Relaxed structures from a DFT study of the gas-phase reaction Hf(CH3O)3Cp + cyclo[OSiH2OSiH2] → Hf(OSiH2OSiH2(cyclo[CHCHCHCHCH]))(CH3O)3; second reactant: a molecular model of a siloxane ring of two Si, surface modeled: silica

They can include metastable forms and fragments. Learned potentials proposed many of the starting structures.

A free molecule (8 C, 18 H, 1 Hf, 5 O and 2 Si atoms, singlet), relaxed in ωB97X-D3(BJ):
34
pbc="F F F"
Hf 0.005 0.034 -1.657
C 0.564 -0.105 -4.919
H 1.028 -1.08 -5.151
H -0.386 -0.032 -5.478
H 1.238 0.692 -5.281
O 0.343 0.026 -3.549
C -3.259 0.412 -1.163
H -3.469 0.573 -0.09
H -3.653 1.277 -1.725
H -3.809 -0.489 -1.489
O -1.89 0.262 -1.38
C 0.999 -2.779 -0.225
H 1.646 -3.43 -0.839
H 0.095 -3.352 0.049
H 1.537 -2.526 0.705
O 0.66 -1.623 -0.927
O 0.963 1.601 -0.924
Si 1.396 2.846 0.007
H 0.215 3.708 0.282
H 2.473 3.638 -0.633
O 1.968 2.307 1.451
Si 1.825 0.89 2.26
H 2.07 -0.265 1.366
H 2.811 0.917 3.369
C 0.083 0.693 2.986
H -0.09 1.541 3.667
C 0.124 -0.673 3.577
H 0.683 -0.94 4.476
C -0.571 -1.52 2.769
H -0.67 -2.599 2.904
C -1.17 -0.758 1.681
H -1.785 -1.18 0.885
C -0.831 0.555 1.819
H -1.143 1.38 1.175
